Relaxed structures: RhIn2

In RhIn2, every Rh atom was replaced by Co, Ir or Pt. Each began in the structure of RhIn2, and the atoms and the lattice relaxed within its symmetry.

RhIn2 (I4/mcm), relaxed in vdW-DF-cx (VASP):
{"group": "I4/mcm", "cell": {"a": 6.382, "c": 5.783}, "sites": [["In", "8h", 0.1766, 0.3234, 0.5], ["Rh", "4a", 0, 0, 0.25]]}

RhIn2 (I4/mcm), relaxed in N12 (VASP):
{"group": "I4/mcm", "cell": {"a": 6.394, "c": 5.731}, "sites": [["In", "8h", 0.1758, 0.3242, 0.5], ["Rh", "4a", 0, 0, 0.25]]}

RhIn2 (I4/mcm), relaxed in optB88-vdW (SIESTA):
{"group": "I4/mcm", "cell": {"a": 6.506, "c": 5.89}, "sites": [["In", "8h", 0.1754, 0.3246, 0.5], ["Rh", "4a", 0, 0, 0.25]]}

CoIn2 (I4/mcm), relaxed in vdW-DF-cx (VASP):
{"group": "I4/mcm", "cell": {"a": 6.24, "c": 5.599}, "sites": [["Co", "4a", 0, 0, 0.25], ["In", "8h", 0.1918, 0.3082, 0.5]]}

CoIn2 (I4/mcm), relaxed in N12 (VASP):
{"group": "I4/mcm", "cell": {"a": 6.22, "c": 5.575}, "sites": [["Co", "4a", 0, 0, 0.25], ["In", "8h", 0.188, 0.312, 0.5]]}

CoIn2 (I4/mcm), relaxed in optB88-vdW (SIESTA):
{"group": "I4/mcm", "cell": {"a": 6.358, "c": 5.728}, "sites": [["Co", "4a", 0, 0, 0.25], ["In", "8h", 0.1944, 0.3056, 0.5]]}

IrIn2 (I4/mcm), relaxed in vdW-DF-cx (VASP):
{"group": "I4/mcm", "cell": {"a": 6.437, "c": 5.724}, "sites": [["In", "8h", 0.1697, 0.3303, 0.5], ["Ir", "4a", 0, 0, 0.25]]}

IrIn2 (I4/mcm), relaxed in N12 (VASP):
{"group": "I4/mcm", "cell": {"a": 6.441, "c": 5.666}, "sites": [["In", "8h", 0.1708, 0.3292, 0.5], ["Ir", "4a", 0, 0, 0.25]]}

IrIn2 (I4/mcm), relaxed in HSE06 (our DFT code):
{"group": "I4/mcm", "cell": {"a": 6.443, "c": 5.828}, "sites": [["In", "8h", 0.1847, 0.3153, 0.5], ["Ir", "4a", 0, 0, 0.25]]}

IrIn2 (I4/mcm), relaxed in optB88-vdW (SIESTA):
{"group": "I4/mcm", "cell": {"a": 6.568, "c": 5.78}, "sites": [["In", "8h", 0.1665, 0.3335, 0.5], ["Ir", "4a", 0, 0, 0.25]]}

PtIn2 (I4/mcm), relaxed in PBEsol (our DFT code):
{"group": "I4/mcm", "cell": {"a": 6.62, "c": 5.505}, "sites": [["In", "8h", 0.1611, 0.3389, 0.5], ["Pt", "4a", 0, 0, 0.25]]}

PtIn2 (I4/mcm), relaxed in vdW-DF-cx (VASP):
{"group": "I4/mcm", "cell": {"a": 6.639, "c": 5.523}, "sites": [["In", "8h", 0.1604, 0.3396, 0.5], ["Pt", "4a", 0, 0, 0.25]]}

PtIn2 (I4/mcm), relaxed in N12 (VASP):
{"group": "I4/mcm", "cell": {"a": 6.631, "c": 5.502}, "sites": [["In", "8h", 0.1616, 0.3384, 0.5], ["Pt", "4a", 0, 0, 0.25]]}

PtIn2 (I4/mcm), relaxed in optB88-vdW (SIESTA):
{"group": "I4/mcm", "cell": {"a": 6.797, "c": 5.597}, "sites": [["In", "8h", 0.1591, 0.3409, 0.5], ["Pt", "4a", 0, 0, 0.25]]}

PtIn2 (I4/mcm), held on the lattice of RhIn2, relaxed in PBEsol (our DFT code):
{"group": "I4/mcm", "cell": {"a": 6.369, "c": 5.78}, "sites": [["In", "8h", 0.1625, 0.3375, 0.5], ["Pt", "4a", 0, 0, 0.25]]}

PtIn2 (I4/mcm), held on the lattice of RhIn2, relaxed in vdW-DF-cx (VASP):
{"group": "I4/mcm", "cell": {"a": 6.382, "c": 5.785}, "sites": [["In", "8h", 0.1616, 0.3384, 0.5], ["Pt", "4a", 0, 0, 0.25]]}

PtIn2 (I4/mcm), held on the lattice of RhIn2, relaxed in N12 (VASP):
{"group": "I4/mcm", "cell": {"a": 6.394, "c": 5.731}, "sites": [["In", "8h", 0.1629, 0.3371, 0.5], ["Pt", "4a", 0, 0, 0.25]]}

PtIn2 (I4/mcm), held on the lattice of RhIn2, relaxed in optB88-vdW (SIESTA):
{"group": "I4/mcm", "cell": {"a": 6.507, "c": 5.894}, "sites": [["In", "8h", 0.1603, 0.3397, 0.5], ["Pt", "4a", 0, 0, 0.25]]}
